Relaxed structures from a DFT study of Ru on Si's site in SiC (P63mc)

They can include metastable forms and reference structures, such as a clean host or a free molecule. Learned potentials proposed many of the starting structures, and made any amorphous part.

A periodic cell (C200RuSi199, charge -1, net moment 1 μB), relaxed in r2SCAN:
400
Lattice="15.3893 0 0 -7.6947 13.3275 0 0 0 20.1545" pbc="T T T"
Si 0 -0.001 -0.001
Si 6.155 0 -0.001
Si 9.233 0 -0.001
Si -1.539 2.666 -0.001
Si 1.539 2.666 -0.001
Si 7.694 2.667 0
Si -3.079 5.332 -0.001
Si 0 5.331 -0.001
Si 3.078 5.332 -0.001
Si 6.156 5.332 0.001
Si 9.233 5.332 0.001
Si -4.618 7.997 0.001
Si 4.617 7.997 0.001
Si 7.694 7.997 0.001
Si -6.156 10.662 0.001
Si -3.079 10.662 0
Si 0 10.662 -0.001
Si 3.078 10.662 0
Si 6.156 10.662 0.001
C 6.156 0 1.887
C 9.233 0 1.887
C 1.54 2.665 1.883
C 4.619 2.667 1.882
C 7.694 2.666 1.887
C 10.769 2.667 1.882
C 13.849 2.665 1.883
C -3.08 5.332 1.884
C 0 5.333 1.883
C 3.079 5.332 1.884
C 6.156 5.332 1.889
C 9.233 5.332 1.889
C -4.618 7.997 1.889
C -1.542 7.999 1.882
C 1.541 7.999 1.882
C 4.617 7.997 1.889
C 7.694 7.997 1.889
C -6.156 10.662 1.889
C -3.078 10.662 1.887
C 0 10.662 1.887
C 3.078 10.662 1.887
C 6.156 10.662 1.889
C -7.695 13.326 1.884
C -4.617 13.325 1.882
C 4.616 13.325 1.882
Si 0 1.775 2.517
Si 3.082 1.775 2.513
Si 6.155 1.777 2.519
Si 9.234 1.777 2.519
Si 12.307 1.775 2.513
Si -1.541 4.444 2.517
Si 1.54 4.444 2.517
Si 4.615 4.442 2.52
Si 7.694 4.443 2.521
Si 10.773 4.442 2.52
Si -3.077 7.107 2.52
Si 0 7.114 2.513
Si 3.077 7.107 2.52
Si 6.155 7.108 2.521
Si 9.234 7.108 2.521
Si -4.617 9.774 2.521
Si -1.539 9.773 2.519
Si 1.539 9.773 2.519
Si 4.616 9.774 2.521
Si 7.694 9.774 2.521
Si -6.156 12.44 2.52
Si -3.078 12.439 2.519
Si 0 12.439 2.519
Si 3.078 12.439 2.519
Si 6.156 12.44 2.52
C 0 1.772 4.402
C 3.088 1.771 4.393
C 6.157 1.777 4.412
C 9.231 1.777 4.412
C 12.301 1.771 4.393
C -1.544 4.445 4.402
C 1.543 4.445 4.402
C 4.616 4.442 4.414
C 7.694 4.443 4.415
C 10.773 4.442 4.414
C -3.078 7.108 4.414
C 0 7.12 4.393
C 3.077 7.108 4.414
C 6.155 7.108 4.416
C 9.234 7.108 4.416
C -4.617 9.774 4.415
C -1.54 9.776 4.412
C 1.539 9.776 4.412
C 4.617 9.774 4.415
C 7.694 9.774 4.416
C -6.156 12.44 4.414
C -3.077 12.438 4.412
C 0 12.439 4.413
C 3.076 12.438 4.412
C 6.155 12.44 4.414
Si 0 0.007 5.04
Si 3.079 0.004 5.034
Si 6.155 0 5.037
Si 9.233 0 5.037
Si 12.31 0.004 5.034
Si -1.535 2.668 5.029
Si 1.534 2.668 5.029
Si 4.614 2.662 5.034
Si 7.694 2.664 5.038
Si 10.775 2.662 5.034
Si -3.072 5.328 5.04
Si 0 5.326 5.029
Si 3.072 5.328 5.04
Si 6.154 5.33 5.039
Si 9.235 5.33 5.039
Si -4.615 7.996 5.039
Si -1.535 7.996 5.034
Si 1.534 7.996 5.034
Si 4.614 7.996 5.039
Si 7.694 7.997 5.039
Si -6.155 10.664 5.039
Si -3.077 10.663 5.038
Si 0 10.662 5.037
Si 3.077 10.663 5.038
Si 6.155 10.664 5.039
C 0 -0.001 6.93
C 6.157 -0.001 6.926
C 9.232 -0.001 6.926
C 1.626 2.615 6.873
C 13.762 2.615 6.873
C 4.634 2.663 6.924
C 7.694 2.665 6.927
C 10.755 2.663 6.924
C -3.079 5.332 6.93
C 3.078 5.332 6.93
C 6.156 5.332 6.929
C 9.232 5.332 6.929
C 0 5.432 6.873
C -4.618 7.997 6.929
C -1.545 8.013 6.924
C 1.545 8.013 6.924
C 4.618 7.997 6.929
C 7.694 7.997 6.928
C -6.156 10.661 6.929
C -3.078 10.663 6.927
C 0 10.664 6.926
C 3.077 10.663 6.927
C 6.156 10.661 6.929
C -4.606 13.314 6.924
C 4.605 13.314 6.924
Si 1.549 0.882 7.559
Si 4.617 0.888 7.557
Si 7.694 0.888 7.556
Si 10.771 0.888 7.557
Si 13.839 0.882 7.559
Si 3.089 3.549 7.559
Si 12.3 3.549 7.559
Ru 0 3.554 7.579
Si 6.159 3.553 7.557
Si 9.23 3.553 7.557
Si -1.54 6.232 7.559
Si 1.539 6.232 7.559
Si 4.614 6.218 7.558
Si 7.694 6.22 7.558
Si 10.775 6.218 7.558
Si -3.079 8.889 7.557
Si 0 8.886 7.557
Si 3.079 8.889 7.557
Si 6.155 8.885 7.558
Si 9.233 8.885 7.558
Si -4.615 11.548 7.557
Si 4.614 11.548 7.557
Si -1.539 11.551 7.556
Si 1.538 11.551 7.556
Si 7.694 11.554 7.558
C 1.54 0.89 9.458
C 4.617 0.888 9.454
C 7.694 0.889 9.453
C 10.772 0.888 9.454
C 13.849 0.89 9.458
C 3.077 3.552 9.458
C 6.156 3.554 9.454
C 9.233 3.554 9.454
C 12.312 3.552 9.458
C -1.537 6.22 9.458
C 1.537 6.22 9.458
C 4.615 6.219 9.456
C 7.694 6.22 9.455
C 10.773 6.219 9.456
C -3.078 8.886 9.454
C 0 8.886 9.454
C 3.078 8.886 9.454
C 6.155 8.885 9.455
C 9.233 8.885 9.455
C -4.617 11.55 9.454
C -1.539 11.551 9.453
C 1.538 11.551 9.453
C 4.616 11.55 9.454
C 7.694 11.552 9.456
C 0 3.554 9.644
Si 0 0.007 10.077
Si 3.075 0.003 10.076
Si 6.155 0.001 10.075
Si 9.234 0.001 10.075
Si 12.314 0.003 10.076
Si -1.532 2.67 10.102
Si 1.532 2.67 10.102
Si 4.613 2.666 10.076
Si 7.694 2.666 10.075
Si 10.776 2.666 10.076
Si -3.072 5.328 10.077
Si 0 5.323 10.102
Si 3.071 5.328 10.077
Si 6.154 5.331 10.076
Si 9.235 5.331 10.076
Si -4.616 7.996 10.076
Si -1.538 7.993 10.076
Si 1.537 7.993 10.076
Si 4.615 7.996 10.076
Si 7.694 7.997 10.076
Si -6.156 10.664 10.076
Si -3.078 10.662 10.075
Si 0 10.661 10.075
Si 3.078 10.662 10.075
Si 6.156 10.664 10.076
C 0 0.001 11.97
C 3.08 -0.001 11.969
C 6.156 0 11.967
C 9.233 0 11.967
C 12.309 -0.001 11.969
C 1.555 2.657 11.998
C 4.619 2.664 11.969
C 7.694 2.665 11.967
C 10.77 2.664 11.969
C 13.834 2.657 11.998
C -3.078 5.331 11.97
C 0 5.35 11.998
C 3.077 5.331 11.97
C 6.155 5.331 11.967
C 9.233 5.331 11.967
C -4.617 7.997 11.967
C -1.539 7.999 11.969
C 1.539 7.999 11.969
C 4.616 7.997 11.967
C 7.694 7.997 11.966
C -6.156 10.663 11.967
C -3.078 10.662 11.967
C 0 10.663 11.967
C 3.077 10.662 11.967
C 6.155 10.663 11.967
Si 0 1.779 12.603
Si 3.083 1.774 12.61
Si 6.156 1.778 12.596
Si 9.233 1.778 12.596
Si 12.306 1.774 12.61
Si -1.537 4.442 12.603
Si 1.537 4.442 12.603
Si 4.615 4.442 12.597
Si 7.694 4.443 12.595
Si 10.774 4.442 12.597
Si -3.077 7.107 12.597
Si 0 7.114 12.61
Si 3.076 7.107 12.597
Si 6.155 7.108 12.595
Si 9.234 7.108 12.595
Si -4.617 9.774 12.595
Si -1.54 9.774 12.596
Si 1.539 9.774 12.596
Si 4.616 9.774 12.595
Si 7.694 9.774 12.595
Si -6.156 12.441 12.597
Si -3.078 12.439 12.596
Si 0 12.439 12.595
Si 3.078 12.439 12.596
Si 6.155 12.441 12.597
C 0 1.776 14.501
C 3.084 1.774 14.504
C 6.157 1.777 14.493
C 9.232 1.777 14.493
C 12.305 1.774 14.504
C -1.54 4.443 14.501
C 1.54 4.443 14.501
C 4.617 4.442 14.494
C 7.694 4.443 14.492
C 10.772 4.442 14.494
C -3.078 7.109 14.494
C 0 7.115 14.504
C 3.077 7.109 14.494
C 6.155 7.108 14.492
C 9.233 7.108 14.492
C -4.617 9.774 14.492
C -1.539 9.775 14.493
C 1.539 9.775 14.493
C 4.616 9.774 14.492
C 7.694 9.774 14.492
C -6.155 12.439 14.494
C -3.077 12.438 14.493
C 0 12.439 14.492
C 3.077 12.438 14.493
C 6.155 12.439 14.494
Si 0 0 15.117
Si 3.079 -0.001 15.119
Si 6.156 0 15.115
Si 9.233 0 15.115
Si 12.309 -0.001 15.119
Si 1.54 2.665 15.118
Si 4.619 2.665 15.119
Si 7.694 2.665 15.115
Si 10.77 2.665 15.119
Si 13.849 2.665 15.118
Si -3.078 5.331 15.117
Si 0 5.333 15.118
Si 3.077 5.331 15.117
Si 6.155 5.331 15.115
Si 9.234 5.331 15.115
Si -4.617 7.997 15.115
Si -1.54 7.999 15.119
Si 1.539 7.999 15.119
Si 4.616 7.997 15.115
Si 7.694 7.997 15.114
Si -6.156 10.663 15.115
Si -3.078 10.662 15.115
Si 0 10.663 15.115
Si 3.077 10.662 15.115
Si 6.155 10.663 15.115
C 0 -0.001 17.006
C 6.156 0 17.005
C 9.233 0 17.005
C -1.54 2.665 17.007
C 1.539 2.665 17.007
C 4.618 2.666 17.007
C 7.694 2.666 17.004
C 10.77 2.666 17.007
C -3.079 5.332 17.006
C 0 5.332 17.007
C 3.079 5.332 17.006
C 6.156 5.332 17.004
C 9.233 5.332 17.004
C -4.618 7.997 17.004
C -1.541 7.998 17.007
C 1.54 7.998 17.007
C 4.617 7.997 17.004
C 7.694 7.997 17.004
C -6.156 10.661 17.004
C -3.078 10.662 17.004
C 0 10.662 17.005
C 3.078 10.662 17.004
C 6.156 10.661 17.004
C -4.617 13.326 17.007
C 4.616 13.326 17.007
Si 1.539 0.888 17.636
Si 4.617 0.889 17.636
Si 7.694 0.889 17.635
Si 10.772 0.889 17.636
Si 13.85 0.888 17.636
Si 0 3.554 17.636
Si 3.078 3.554 17.636
Si 6.156 3.555 17.636
Si 9.232 3.555 17.636
Si 12.311 3.554 17.636
Si -1.54 6.22 17.636
Si 1.539 6.22 17.636
Si 4.617 6.22 17.635
Si 7.694 6.22 17.635
Si 10.772 6.22 17.635
Si -3.079 8.886 17.636
Si 0 8.885 17.636
Si 3.079 8.886 17.636
Si 6.156 8.885 17.635
Si 9.233 8.885 17.635
Si -4.617 11.549 17.636
Si 4.617 11.549 17.636
Si 7.694 11.55 17.635
Si -1.539 11.551 17.635
Si 1.539 11.551 17.635
C 1.539 0.888 19.529
C 4.617 0.889 19.53
C 7.694 0.889 19.53
C 10.772 0.889 19.53
C 13.85 0.888 19.529
C 0 3.554 19.529
C 3.078 3.555 19.529
C 6.157 3.555 19.529
C 9.232 3.555 19.529
C 12.31 3.555 19.529
C -1.54 6.22 19.529
C 1.539 6.22 19.529
C 4.618 6.221 19.53
C 7.694 6.22 19.531
C 10.771 6.221 19.53
C -3.08 8.886 19.529
C 0 8.886 19.53
C 3.079 8.886 19.529
C 6.156 8.885 19.531
C 9.233 8.885 19.531
C -4.618 11.549 19.529
C 4.617 11.549 19.529
C 7.694 11.549 19.53
C -1.54 11.551 19.53
C 1.539 11.551 19.53
Si 4.618 2.667 20.152
Si 10.771 2.667 20.152
Si -1.541 7.997 20.152
Si 1.54 7.997 20.152
Si -4.618 13.326 20.152
Si 4.617 13.326 20.152
